Relaxed point defects in KNa3Sb4Be4 (P-3m1)

Each is one defect in a periodic cell, named by the atoms that it adds and removes. Nearby atoms may have rearranged, and its site needn't be the most stable one. Unless it was free, the lattice is the bulk crystal's, which may come from another functional.

Sb in place of one K atom (Be28K6Na21Sb29, charge +2), relaxed in r2SCAN:
84
Lattice="8.3369 7.2199 0 -2.0842 10.8299 0 0 0 19.3158" pbc="T T T"
K 6.297 10.751 0.014
K 4.101 14.342 0.001
Sb 6.247 17.606 0.081
Sb 6.321 6.063 2.472
Sb -0.057 9.667 2.459
Be 4.181 4.808 2.623
Be 2.094 8.415 2.599
Sb -0.007 2.412 2.75
Sb 2.107 6.03 2.683
Be 6.254 8.466 2.729
Sb 4.141 9.634 2.697
Be 4.181 12.029 2.737
Be -0.005 12.074 2.722
Sb 2.092 13.247 2.709
Sb 6.263 13.219 2.688
Be 6.264 15.599 2.685
Be 0.023 4.815 2.769
Na 2.106 3.65 5.053
Na -0.015 7.18 5.053
Na 4.089 7.281 5.063
Na 8.322 7.254 5.05
Na 2.135 10.879 5.078
Na 6.219 10.855 5.071
Na 4.177 14.387 5.053
Be -0.027 2.433 7.316
Sb -0.015 4.83 7.333
Sb 4.155 4.839 7.304
Be 2.056 6.044 7.332
Be 6.227 6.045 7.3
Sb 2.06 8.446 7.315
Sb 6.234 8.441 7.305
Be -0.028 9.657 7.306
Be 4.141 9.655 7.343
Sb -0.015 12.054 7.297
Be 2.06 13.267 7.331
Be 6.23 13.262 7.335
Sb 6.236 15.662 7.282
Sb 4.152 12.055 7.351
Na 6.252 18.047 9.648
Na 2.078 3.605 9.655
Na -0.005 7.227 9.658
Na 4.182 7.218 9.653
Na 2.076 10.83 9.658
Na 6.258 10.822 9.66
Na 4.175 14.448 9.659
Sb 2.108 5.995 11.948
Sb 0.015 2.389 11.993
Be 0.028 4.789 11.969
Be 4.197 4.781 11.967
Sb 6.272 5.996 12.005
Be 2.115 8.395 11.96
Be 6.28 8.396 11.984
Sb 0.016 9.608 11.998
Sb 4.191 9.605 11.971
Be 0.022 12.005 11.981
Be 4.197 12.004 11.972
Sb 2.099 13.21 11.97
Sb 6.269 13.222 12.005
Be 6.281 15.618 12
Na 2.081 3.625 14.236
Na 0.093 7.177 14.224
Na 2.115 10.798 14.246
Na 4.118 14.388 14.243
Na 0.005 0.008 14.271
Na 4.161 7.193 14.252
Na 6.256 10.856 14.261
Be -0.017 2.419 16.566
Sb -0.009 4.824 16.598
Sb 4.151 4.792 16.587
Be 2.077 6.02 16.557
Be 6.195 6.029 16.615
Sb 2.094 8.419 16.59
Be 0.029 9.641 16.597
Be 4.169 9.63 16.567
Sb 4.175 12.036 16.587
Be 2.069 13.226 16.575
Sb 6.276 8.406 16.685
Sb -0.031 12.015 16.652
Be 6.243 13.226 16.735
Sb 6.248 15.719 16.933
K 2.022 3.532 19.307
K 0.069 7.118 19.313
K 4.163 7.224 19.264
K 2.099 10.854 19.266

Sb in place of one K atom (Be28K6Na21Sb29, charge -2), relaxed in r2SCAN:
84
Lattice="8.3369 7.2199 0 -2.0842 10.8299 0 0 0 19.3158" pbc="T T T"
K 0.16 6.951 -0.001
K 4.385 7.192 0.008
Be 6.291 15.712 2.181
Sb 6.278 13.255 2.616
Sb 2.107 6.019 2.72
Be 2.115 8.427 2.73
Sb 4.19 9.634 2.743
Be 4.21 12.041 2.694
Sb 2.107 13.256 2.685
Be 0.014 4.8 2.761
Be 4.211 4.831 2.766
Sb 6.257 6.029 2.826
Be 6.286 8.41 2.806
Sb 0.032 9.663 2.81
Be 0.025 12.045 2.782
Sb 0.013 2.419 2.858
Na -0.07 7.242 4.927
Na 4.227 14.471 4.924
Na 2.091 3.642 4.987
Na 4.165 7.212 4.99
Na 2.112 10.89 4.985
Na 6.25 10.895 4.979
Na 6.244 18.025 4.976
Be -0.041 2.457 7.319
Be 2.045 6.068 7.332
Be 6.211 6.066 7.32
Sb 2.054 8.465 7.329
Be -0.037 9.677 7.31
Be 4.129 9.676 7.33
Sb -0.03 12.078 7.339
Sb 4.139 12.08 7.334
Be 2.045 13.29 7.33
Be 6.216 13.287 7.327
Sb 6.222 15.686 7.345
Sb -0.03 4.861 7.354
Sb 4.136 4.855 7.363
Sb 6.219 8.465 7.355
Na 2.053 10.858 9.647
Na 2.062 3.631 9.654
Na -0.019 7.248 9.656
Na 4.152 7.25 9.652
Na 8.313 7.248 9.655
Na 6.232 10.853 9.655
Na 4.158 14.468 9.655
Sb 4.156 9.635 11.945
Sb 2.08 13.241 11.943
Sb -0.009 2.413 11.953
Be 0.002 4.812 11.985
Be 4.172 4.812 11.966
Sb 2.077 6.025 11.967
Sb 6.245 6.023 11.968
Be 2.085 8.425 11.967
Be 6.251 8.423 11.985
Sb -0.005 9.63 11.961
Be 0.001 12.035 11.995
Be 4.169 12.031 11.97
Sb 6.247 13.241 11.986
Be 6.253 15.641 12
Na 2.083 3.611 14.312
Na 4.123 7.233 14.333
Na -2.066 10.82 14.325
Na 6.201 10.824 14.317
Na 4.096 14.415 14.314
Na 0.042 7.294 14.376
Na 2.043 10.793 14.362
Sb -0.001 12.031 16.434
Be -0.007 2.383 16.495
Sb -0.025 4.791 16.548
Be 6.214 6.034 16.542
Sb 6.232 8.428 16.481
Be 2.045 13.235 16.533
Sb 6.192 15.633 16.487
Sb 4.141 4.809 16.605
Be 2.059 6.021 16.587
Be 4.137 9.599 16.555
Sb 4.147 12.008 16.611
Be 6.212 13.22 16.577
Sb 2.055 8.412 16.682
Be -0.083 9.646 17.069
K 1.995 3.385 19.301
Sb -1.478 9.757 19.269
K 6.334 10.63 19.313
K 1.993 10.822 19.314
K 4.203 14.501 19.295

Sb in place of one K atom (Be28K6Na21Sb29, charge -1, atomic moments summing to 0.4 μB), loosely relaxed in r2SCAN:
84
Lattice="8.3369 7.2199 0 -2.0842 10.8299 0 0 0 19.3158" pbc="T T T"
K 4.345 7.19 0.011
Be 6.23 15.713 2.351
Sb 6.256 13.259 2.602
Be -0.002 4.801 2.732
Sb 2.087 6.008 2.704
Be 2.121 8.406 2.708
Sb 0.025 9.641 2.724
Sb 4.173 9.635 2.729
Be 4.19 12.039 2.696
Sb 2.089 13.243 2.698
Sb -0.003 2.404 2.79
Be 4.18 4.814 2.787
Sb 6.211 6.031 2.849
Be 6.262 8.407 2.791
Be 0.008 12.048 2.754
Na 2.074 3.631 5.004
Na -0.067 7.218 4.958
Na 4.151 7.215 5.024
Na 8.298 7.202 4.995
Na 2.13 10.894 5.017
Na 6.237 10.882 4.992
Na 4.204 14.467 4.97
Be -0.042 2.452 7.328
Sb -0.03 4.854 7.342
Be 2.045 6.064 7.337
Be 6.211 6.063 7.33
Sb 2.051 8.463 7.32
Be -0.038 9.674 7.317
Be 4.13 9.674 7.338
Sb -0.03 12.074 7.326
Sb 4.142 12.076 7.34
Be 2.046 13.286 7.337
Be 6.217 13.285 7.336
Sb 6.224 15.683 7.336
Sb 4.135 4.852 7.365
Sb 6.22 8.463 7.352
Na 2.065 3.626 9.654
Na -0.016 7.243 9.657
Na 4.156 7.242 9.659
Na 8.319 7.243 9.656
Na 6.239 10.845 9.658
Na 2.059 10.853 9.65
Na 4.157 14.465 9.659
Sb 2.086 13.233 11.944
Sb -0.004 2.406 11.957
Be 0.008 4.805 11.979
Be 4.179 4.804 11.965
Sb 2.085 6.017 11.968
Sb 6.253 6.016 11.981
Be 2.093 8.416 11.967
Be 6.259 8.416 11.98
Sb 0.001 9.623 11.965
Sb 4.165 9.626 11.955
Be 0.006 12.026 11.988
Be 4.176 12.025 11.967
Sb 6.254 13.237 11.988
Be 6.26 15.635 11.989
Na 2.081 3.615 14.276
Na 4.132 7.231 14.32
Na 0.049 7.271 14.348
Na -2.05 10.82 14.312
Na 2.051 10.795 14.332
Na 6.221 10.826 14.299
Na 4.11 14.404 14.281
Sb 0.006 12.059 16.423
Be -0.002 2.393 16.499
Be 6.214 6.035 16.545
Sb 6.249 8.421 16.525
Be 2.061 13.245 16.517
Sb -0.015 4.797 16.559
Sb 4.148 4.816 16.579
Be 2.062 6.029 16.584
Be 4.15 9.609 16.558
Sb 4.16 12.02 16.601
Be 6.228 13.216 16.601
Sb 6.217 15.634 16.573
Sb 2.068 8.422 16.691
Be -0.047 9.685 16.993
K 2.018 3.426 19.283
K 0.142 6.974 19.297
Sb -1.439 9.818 19.283
K 6.311 10.668 19.301
K 2.048 10.857 19.296
K 4.169 14.52 19.306

Sb in place of one Na atom (Be28K7Na20Sb29, charge -2), loosely relaxed in r2SCAN:
84
Lattice="8.3369 7.2199 0 -2.0842 10.8299 0 0 0 19.3158" pbc="T T T"
K 4.185 7.195 0.005
K 4.186 14.418 0.002
Sb 0.013 2.388 2.68
Sb 2.099 6 2.694
Sb 6.265 5.994 2.689
Sb 0.011 9.606 2.677
Sb 4.179 9.614 2.675
Be 4.19 12.011 2.748
Sb 2.096 13.222 2.677
Sb 6.27 13.216 2.684
Be 0.025 4.787 2.763
Be 4.191 4.785 2.755
Be 2.105 8.401 2.754
Be 6.272 8.397 2.778
Be 0.022 12.008 2.77
Be 6.274 15.617 2.758
Na 0.005 0.016 5.042
Na 4.153 7.208 5.03
Na 2.093 10.84 5.023
Na 6.284 10.83 5.049
Na 2.038 3.613 5.064
Na -0.017 7.224 5.056
Na 4.18 14.438 5.052
Sb 6.226 8.442 7.13
Sb 0.018 12.057 7.139
Sb 4.16 4.832 7.325
Sb -0.015 4.85 7.291
Be 2.056 6.049 7.337
Be 6.237 6.061 7.302
Sb 2.067 8.446 7.287
Be 4.155 9.642 7.28
Be -0.026 9.676 7.3
Sb 4.168 12.051 7.299
Be 2.068 13.247 7.297
Be 6.241 13.287 7.307
Sb 6.24 15.679 7.299
Be -0.012 2.424 7.738
Na 2.114 3.658 9.597
Na -0.031 7.241 9.643
Na 4.327 7.234 9.61
Na 1.946 10.802 9.601
Na 6.163 10.898 9.583
Na 4.182 14.498 9.656
Sb -0.08 1.439 10.113
Be 6.394 8.369 11.797
Be -0.17 11.954 11.775
Sb 2.082 5.955 11.946
Be 2.108 8.367 11.945
Sb 4.199 9.563 11.862
Be 4.122 11.958 11.875
Sb 2.017 13.147 11.85
Be 4.185 4.728 11.963
Sb 6.227 13.157 11.957
Be 6.262 15.562 11.967
Sb 6.251 5.914 12.119
Sb 0.017 9.53 12.063
Be -0.002 4.755 12.151
Sb -0.002 2.418 12.794
Na 4.216 7.2 14.212
Na 2.045 10.802 14.189
Na 4.146 14.35 14.229
Na 2.326 3.64 14.313
Na 0.049 7.197 14.264
Na 5.974 10.829 14.284
Na 6.26 17.818 14.321
Be 0 2.37 16.438
Be 6.253 5.989 16.548
Be 6.252 13.201 16.546
Sb 0.006 4.775 16.576
Sb 4.181 4.781 16.647
Be 2.081 5.99 16.554
Sb 2.097 8.384 16.621
Sb 6.253 8.386 16.621
Be 0.005 9.592 16.55
Be 4.163 9.59 16.564
Sb 0.015 11.988 16.615
Sb 4.164 11.995 16.632
Be 2.076 13.207 16.572
Sb 6.263 15.595 16.642
K 2.073 3.576 19.297
K 0.016 7.185 19.309
K -2.077 10.818 19.301
K 2.083 10.804 19.312
K 6.282 10.792 19.293

Sb in place of one Na atom (Be28K7Na20Sb29, charge +1, atomic moments summing to 0.4 μB), relaxed in r2SCAN:
84
Lattice="8.3369 7.2199 0 -2.0842 10.8299 0 0 0 19.3158" pbc="T T T"
Sb 0.007 2.389 2.741
Sb 2.087 6.003 2.705
Sb 6.252 6 2.733
Sb 0.003 9.609 2.733
Sb 4.176 9.606 2.725
Sb 2.086 13.219 2.728
Sb 6.256 13.219 2.694
Be 0.011 4.788 2.754
Be 4.18 4.787 2.764
Be 2.098 8.401 2.762
Be 6.269 8.397 2.777
Be 0.015 12.006 2.781
Be 4.184 12.006 2.757
Be 6.264 15.618 2.778
Na 2.073 3.634 4.993
Na 0.015 7.169 4.98
Na 4.121 7.169 4.998
Na 2.12 10.779 5
Na 6.244 10.845 4.989
Na 4.143 14.377 4.982
Na 6.25 18.021 4.981
Sb 6.237 15.559 7.196
Be -0.026 2.391 7.35
Sb -0.013 4.778 7.347
Be 6.244 5.954 7.326
Be -0.04 9.564 7.34
Be 6.222 13.186 7.301
Sb 4.145 4.779 7.366
Be 2.059 5.987 7.378
Sb 2.071 8.386 7.38
Sb 6.251 8.366 7.406
Sb -0.035 11.974 7.373
Sb 4.143 11.986 7.364
Be 2.071 13.212 7.432
Be 4.132 9.599 7.455
Sb 0.059 0.086 9.624
Na -0.042 7.18 9.63
Na 4.216 14.422 9.631
Na 2.037 3.625 9.693
Na 4.134 7.203 9.657
Na 2.126 10.834 9.662
Na 6.283 10.864 9.692
Be 4.186 4.834 11.897
Sb 6.291 6.062 11.914
Be 2.119 8.442 11.863
Sb -0.003 9.671 11.89
Sb 4.182 9.65 11.938
Be 4.189 12.051 11.944
Sb 2.102 13.262 11.944
Be 0.026 4.856 12.012
Sb 2.104 6.054 11.954
Be 6.287 8.465 11.973
Be 0.006 12.082 11.981
Sb 6.261 13.262 11.978
Be 6.273 15.649 11.964
Sb 0.008 2.48 12.122
Na -0.001 0.007 14.325
Na 2.111 3.665 14.331
Na 0.009 7.194 14.325
Na 4.142 7.257 14.303
Na 2.115 10.867 14.304
Na 6.229 10.875 14.336
Na 4.173 14.42 14.316
Be -0.014 2.424 16.533
Be 6.236 6.038 16.533
Be -0.02 9.644 16.536
Be 4.152 9.642 16.548
Be 2.069 13.255 16.548
Sb -0.005 4.822 16.62
Sb 4.165 4.824 16.591
Be 2.067 6.036 16.556
Sb 2.074 8.437 16.588
Sb 6.247 8.434 16.58
Sb -0.002 12.04 16.576
Sb 4.162 12.04 16.604
Be 6.239 13.253 16.558
Sb 6.242 15.651 16.573
K 2.081 3.597 19.313
K -0.004 7.229 19.313
K 4.176 7.216 19.311
K 2.075 10.828 19.314
K 6.255 10.811 19.31
K 4.17 14.445 19.312
K 6.252 18.047 19.313

Sb in place of one Na atom (Be28K7Na20Sb29, charge -1, atomic moments summing to 0.4 μB), loosely relaxed in r2SCAN:
84
Lattice="8.3369 7.2199 0 -2.0842 10.8299 0 0 0 19.3158" pbc="T T T"
K 2.072 3.578 0.002
K 0.004 7.191 0.003
K 4.18 7.198 0.013
K 2.076 10.809 0.005
K 4.18 14.422 0.012
K 6.253 18.034 0.002
Sb 0.013 2.392 2.704
Sb 2.096 6 2.702
Sb 6.264 6 2.714
Sb 0.01 9.608 2.691
Sb 4.18 9.614 2.691
Be 4.189 12.012 2.748
Sb 2.095 13.225 2.69
Sb 6.266 13.218 2.693
Be 0.022 4.79 2.764
Be 4.191 4.787 2.761
Be 2.104 8.401 2.752
Be 6.274 8.4 2.783
Be 0.023 12.009 2.774
Be 6.274 15.619 2.766
Na -0.011 7.217 5.045
Na 4.128 7.192 5.014
Na -2.075 10.834 5.034
Na 2.136 10.824 5.002
Na 6.288 10.851 5.045
Na 4.186 14.431 5.044
Na 2.053 3.621 5.052
Sb 0.04 12.03 7.136
Sb 6.218 8.429 7.156
Sb -0.006 4.852 7.327
Be 6.239 6.035 7.307
Sb 2.079 8.436 7.329
Be 4.152 9.646 7.326
Be -0.015 9.65 7.304
Sb 4.175 12.048 7.346
Be 2.081 13.241 7.323
Be 6.245 13.278 7.329
Sb 6.245 15.665 7.303
Sb 4.162 4.82 7.351
Be 2.067 6.038 7.359
Be 0.005 2.428 7.662
Na 2.079 3.636 9.616
Na -0.036 7.249 9.64
Na 4.264 7.212 9.62
Na 1.985 10.812 9.603
Na 6.222 10.901 9.604
Na 4.193 14.502 9.653
Sb -0.1 1.206 9.841
Be 6.335 8.33 11.817
Be -0.067 11.95 11.845
Be 2.115 8.387 11.938
Sb 4.207 9.574 11.876
Be 4.154 11.966 11.888
Sb 2.05 13.164 11.885
Be 4.177 4.739 11.98
Sb 2.09 5.978 11.97
Sb 0.012 9.55 12.022
Sb 6.234 13.184 11.981
Be 6.258 15.584 11.967
Be 0.006 4.813 12.063
Sb 6.244 5.923 12.108
Sb 0.002 2.426 12.451
Na 2.063 10.789 14.224
Na 2.233 3.622 14.328
Na 0.028 7.2 14.276
Na 4.19 7.199 14.252
Na 6.078 10.817 14.314
Na 4.145 14.375 14.273
Na 6.249 17.915 14.315
Be -0.014 2.381 16.503
Be 6.241 5.994 16.548
Be -0.01 9.599 16.547
Be 6.237 13.211 16.548
Sb -0.007 4.782 16.578
Sb 4.166 4.787 16.634
Be 2.069 5.995 16.554
Sb 2.083 8.39 16.611
Sb 6.245 8.392 16.608
Be 4.151 9.598 16.559
Sb -0.002 11.996 16.597
Sb 4.154 12.001 16.615
Be 2.064 13.215 16.566
Sb 6.251 15.605 16.621
K 6.271 10.796 19.311

Sb in place of one Be atom (Be27K7Na21Sb29, charge +1), loosely relaxed in r2SCAN:
84
Lattice="8.3369 7.2199 0 -2.0842 10.8299 0 0 0 19.3158" pbc="T T T"
K 0.017 7.229 0.081
K 4.164 7.235 0.085
K 2.063 10.814 0.074
K 4.17 14.439 0.098
K 2.162 3.654 0.175
K 6.184 10.871 0.152
K 6.252 17.938 0.184
Sb 0.006 2.407 2.783
Be 0.012 4.804 2.83
Be 4.178 4.797 2.841
Sb 2.087 6.018 2.776
Sb 6.243 6.014 2.787
Be 2.097 8.413 2.834
Be 6.267 8.416 2.832
Sb 0.008 9.621 2.783
Sb 4.167 9.621 2.769
Be 0.013 12.022 2.836
Be 4.188 12.021 2.833
Sb 2.095 13.224 2.778
Sb 6.259 13.245 2.777
Be 6.262 15.638 2.849
Na 2.074 3.622 5.07
Na 0.006 7.225 5.077
Na 4.157 7.218 5.073
Na 8.332 7.228 5.069
Na 2.087 10.84 5.073
Na 6.239 10.831 5.066
Na 4.167 14.435 5.073
Be -0.03 2.43 7.339
Sb -0.022 4.831 7.349
Sb 4.147 4.832 7.345
Be 6.225 6.04 7.339
Sb 6.231 8.44 7.343
Be -0.028 9.651 7.344
Be 4.14 9.651 7.346
Sb -0.021 12.052 7.344
Sb 4.147 12.052 7.341
Be 2.055 13.262 7.343
Be 6.223 13.262 7.342
Sb 6.233 15.662 7.34
Be 2.055 6.041 7.35
Sb 2.065 8.442 7.351
Na 2.071 3.604 9.607
Na -0.015 7.225 9.601
Na 4.176 7.214 9.601
Na 8.33 7.228 9.609
Na 2.079 10.846 9.599
Na 6.259 10.829 9.605
Na 4.168 14.448 9.603
Be 0.018 4.79 11.919
Be 4.193 4.789 11.89
Sb 2.096 5.997 11.892
Sb 6.269 5.995 11.928
Be 2.109 8.402 11.855
Be 6.281 8.397 11.923
Sb 0.016 9.618 11.883
Sb 4.191 9.611 11.878
Be 0.027 12.017 11.919
Be 4.194 12.014 11.878
Sb 2.104 13.226 11.908
Sb 6.265 13.223 11.914
Be 6.277 15.623 11.89
Sb 0.016 2.391 11.974
Na 4.102 7.165 14.079
Na 0.008 7.279 14.079
Na 2.193 10.776 14.062
Na 2.118 3.618 14.168
Na -2.076 10.789 14.163
Na 6.236 10.848 14.167
Na 4.177 14.429 14.194
Sb 0.231 11.892 16.338
Sb -0.018 5.045 16.42
Sb 6.038 8.323 16.393
Be 2.134 6.052 16.539
Sb 2.095 8.425 16.517
Be -0.012 9.556 16.514
Be 4.101 9.693 16.527
Be 6.231 5.966 16.565
Sb 4.165 12.047 16.65
Be 2.124 13.271 16.567
Be 6.177 13.278 16.584
Sb 6.241 15.654 16.624
Sb 4.155 4.805 16.656
Sb 0.013 2.382 17.256

K in place of one Sb atom (Be28K8Na21Sb27, charge +4), loosely relaxed in r2SCAN:
84
Lattice="8.3369 7.2199 0 -2.0842 10.8299 0 0 0 19.3158" pbc="T T T"
K 0.001 0.009 0.049
K 2.066 3.595 0.047
K 6.279 10.811 0.04
K -0.004 7.203 0.073
K 4.19 7.214 0.074
K 2.075 10.839 0.075
K 4.174 14.435 0.082
Sb 0.012 2.399 2.75
Sb 2.096 6.004 2.737
Sb 6.266 6.014 2.742
Sb 0.006 9.617 2.738
Sb 4.181 9.616 2.728
Sb 2.087 13.228 2.736
Sb 6.265 13.221 2.736
Be 0.009 4.808 2.778
Be 4.177 4.809 2.785
Be 2.09 8.418 2.767
Be 6.262 8.42 2.78
Be 0.006 12.025 2.781
Be 4.174 12.024 2.78
Be 6.26 15.638 2.786
Na 0.03 7.207 4.94
Na 4.163 7.253 4.937
Na 2.059 10.815 4.939
Na 4.174 14.43 4.899
Na 0.012 0.041 4.98
Na 2.042 3.598 4.978
Na 6.272 10.803 4.979
Sb 4.18 4.858 7.148
Sb 6.252 15.623 7.147
Be 2.061 6.046 7.239
Be 6.254 6.048 7.185
Be -0.017 9.647 7.25
Be 4.136 9.643 7.238
Sb 4.114 12.056 7.152
Be 6.226 13.234 7.186
Be 2.038 13.275 7.198
Sb 2.067 8.438 7.28
Be -0.025 2.43 7.358
Sb -0.012 4.812 7.438
Sb 6.251 8.448 7.43
Sb -0.036 12.059 7.465
Na 5.851 11.064 9.349
Na 2.484 3.885 9.373
Na 0.003 7.224 9.446
Na 4.156 7.239 9.444
Na 2.078 10.83 9.441
Na 4.166 14.459 9.354
Na 6.211 17.575 9.371
K 0.041 2.398 10.819
Sb 6.203 13.174 11.939
Sb 6.343 5.939 11.953
Sb 2.193 6.006 11.963
Be 2.091 8.401 11.977
Sb -0.024 9.531 11.96
Sb 4.138 9.662 11.964
Sb 2.134 13.311 11.952
Be 4.242 4.832 12.094
Be 4.148 12.019 12.081
Be 6.283 15.564 12.088
Be 0.55 11.711 12.221
Be 0.036 5.386 12.277
Be 5.784 8.121 12.258
Na 2.212 3.68 14.49
Na 6.109 10.901 14.498
Na 4.177 14.431 14.503
Na 6.245 17.902 14.492
Na 4.039 7.178 14.559
Na 0.031 7.359 14.566
Na 2.171 10.763 14.579
Be -0.013 2.412 16.489
Sb -0.004 4.814 16.504
Sb 6.245 8.425 16.523
Sb -0.005 12.032 16.538
Be 2.068 6.025 16.635
Be 6.237 6.026 16.615
Be -0.018 9.637 16.644
Be 4.154 9.635 16.646
Be 2.07 13.245 16.628
Be 6.239 13.247 16.616
Sb 4.168 4.812 16.672
Sb 2.078 8.426 16.726
Sb 4.162 12.039 16.692
Sb 6.242 15.64 16.672

K in place of one Sb atom (Be28K8Na21Sb27, charge +3, atomic moments summing to 0.3 μB), relaxed in r2SCAN:
84
Lattice="8.3369 7.2199 0 -2.0842 10.8299 0 0 0 19.3158" pbc="T T T"
K -0.001 0.009 0.048
K 2.07 3.6 0.046
K 6.274 10.815 0.042
K -0.004 7.207 0.068
K 4.186 7.213 0.068
K 2.076 10.839 0.073
K 4.171 14.439 0.074
Sb 0.009 2.402 2.741
Sb 2.094 6.009 2.732
Sb 6.263 6.016 2.733
Sb 0.005 9.62 2.729
Sb 4.177 9.62 2.722
Sb 2.086 13.231 2.728
Sb 6.263 13.227 2.725
Be 0.018 4.801 2.767
Be 4.187 4.8 2.774
Be 2.1 8.409 2.76
Be 6.271 8.412 2.769
Be 0.017 12.017 2.769
Be 4.184 12.018 2.769
Be 6.269 15.629 2.773
Na 0.032 7.21 4.932
Na 4.163 7.255 4.929
Na 2.058 10.815 4.929
Na 4.174 14.433 4.886
Na 0.011 0.026 4.951
Na 2.049 3.603 4.953
Na 6.266 10.811 4.952
Sb 4.181 4.863 7.155
Be 6.257 6.052 7.196
Sb 4.111 12.059 7.16
Be 6.224 13.236 7.198
Be 2.035 13.279 7.201
Sb 6.253 15.625 7.167
Be -0.026 2.432 7.303
Be 2.059 6.049 7.258
Sb 2.066 8.439 7.317
Be -0.017 9.649 7.269
Be 4.134 9.645 7.251
Sb -0.014 4.813 7.436
Sb 6.252 8.452 7.428
Sb -0.038 12.062 7.456
Na 2.543 3.908 9.417
Na 5.798 11.078 9.404
Na 4.168 14.467 9.404
Na 6.212 17.537 9.439
Na 0.002 7.185 9.53
Na 4.191 7.255 9.523
Na 2.054 10.839 9.496
K 0.054 2.459 10.604
Sb 2.136 5.976 11.995
Sb 6.315 5.976 11.987
Be 2.075 8.388 11.998
Sb -0.034 9.536 11.976
Sb 4.155 9.614 11.994
Sb 6.218 13.169 11.971
Sb 2.121 13.298 11.968
Be 4.223 4.835 12.117
Be 4.144 11.996 12.095
Be 6.251 15.572 12.104
Be 5.991 8.247 12.344
Be 0.429 11.767 12.264
Be 0.012 5.2 12.407
Na 2.165 3.642 14.444
Na 6.159 10.856 14.446
Na 6.244 17.97 14.441
Na 4.064 7.183 14.498
Na 0.022 7.357 14.523
Na 2.174 10.765 14.531
Na 4.175 14.429 14.463
Be -0.014 2.412 16.508
Sb -0.006 4.817 16.505
Sb 6.244 8.425 16.544
Sb -0.004 12.032 16.549
Sb 4.165 4.81 16.644
Be 2.071 6.024 16.609
Be 6.234 6.027 16.598
Be -0.019 9.637 16.625
Be 4.154 9.636 16.628
Be 2.072 13.244 16.608
Be 6.238 13.252 16.595
Sb 6.24 15.647 16.648
Sb 2.079 8.425 16.698
Sb 4.167 12.038 16.664

Na in place of one Sb atom (Be28K7Na22Sb27, charge +2), relaxed in r2SCAN:
84
Lattice="8.3369 7.2199 0 -2.0842 10.8299 0 0 0 19.3158" pbc="T T T"
K 0.002 0.005 0.032
K 2.076 3.601 0.032
K 0.001 7.217 0.041
K 4.176 7.217 0.039
K 2.076 10.832 0.041
K 6.267 10.818 0.029
K 4.172 14.441 0.044
Sb 0.01 2.402 2.743
Sb 2.092 6.011 2.735
Sb 6.261 6.015 2.734
Sb 0.005 9.622 2.736
Sb 4.177 9.62 2.729
Sb 2.088 13.233 2.728
Sb 6.262 13.229 2.727
Be 0.017 4.801 2.773
Be 4.186 4.801 2.774
Be 2.1 8.411 2.772
Be 6.271 8.411 2.775
Be 0.018 12.018 2.777
Be 4.185 12.018 2.769
Be 6.269 15.63 2.776
Na 4.175 14.429 4.944
Na 0.003 0.022 4.99
Na 2.059 3.605 4.991
Na 0.015 7.218 4.973
Na 4.166 7.228 4.974
Na 2.079 10.833 4.973
Na 6.261 10.816 4.988
Sb 4.166 4.838 7.267
Be 2.06 6.041 7.307
Be 6.239 6.038 7.278
Sb 2.067 8.436 7.32
Be -0.02 9.647 7.311
Be 4.138 9.643 7.301
Sb 4.137 12.05 7.263
Be 6.228 13.245 7.279
Be 2.051 13.263 7.287
Sb 6.245 15.639 7.263
Be -0.029 2.426 7.426
Sb -0.013 4.819 7.422
Sb 6.239 8.438 7.409
Sb -0.028 12.052 7.442
Na 2.328 3.781 9.496
Na 4.153 7.231 9.549
Na 2.089 10.832 9.538
Na 6.009 10.966 9.488
Na 4.176 14.451 9.506
Na 6.219 17.76 9.49
Na -0.002 7.223 9.55
Na 0.044 2.373 11.279
Be 4.215 4.839 11.994
Be 0.026 5.077 12.037
Sb 2.132 5.997 11.978
Sb 6.308 5.985 11.973
Be 6.022 8.286 12.036
Be 2.053 8.406 11.966
Sb -0.031 9.561 11.977
Sb 4.143 9.619 11.979
Be 0.322 11.856 12.042
Be 4.177 12.018 11.994
Sb 6.251 13.209 11.978
Sb 2.145 13.3 11.974
Be 6.251 15.609 11.996
Na 2.122 3.652 14.38
Na 0.011 7.236 14.411
Na 4.131 7.21 14.415
Na 2.12 10.816 14.439
Na 6.201 10.85 14.389
Na 4.178 14.431 14.423
Na 6.243 18.003 14.385
Be -0.013 2.415 16.527
Sb -0.006 4.813 16.566
Sb 4.164 4.812 16.615
Be 2.069 6.026 16.576
Be 6.237 6.027 16.571
Sb 2.079 8.425 16.628
Sb 6.25 8.425 16.572
Be -0.016 9.635 16.573
Be 4.155 9.634 16.583
Sb -0.006 12.034 16.564
Sb 4.167 12.033 16.631
Be 2.07 13.245 16.578
Be 6.24 13.248 16.577
Sb 6.246 15.645 16.612
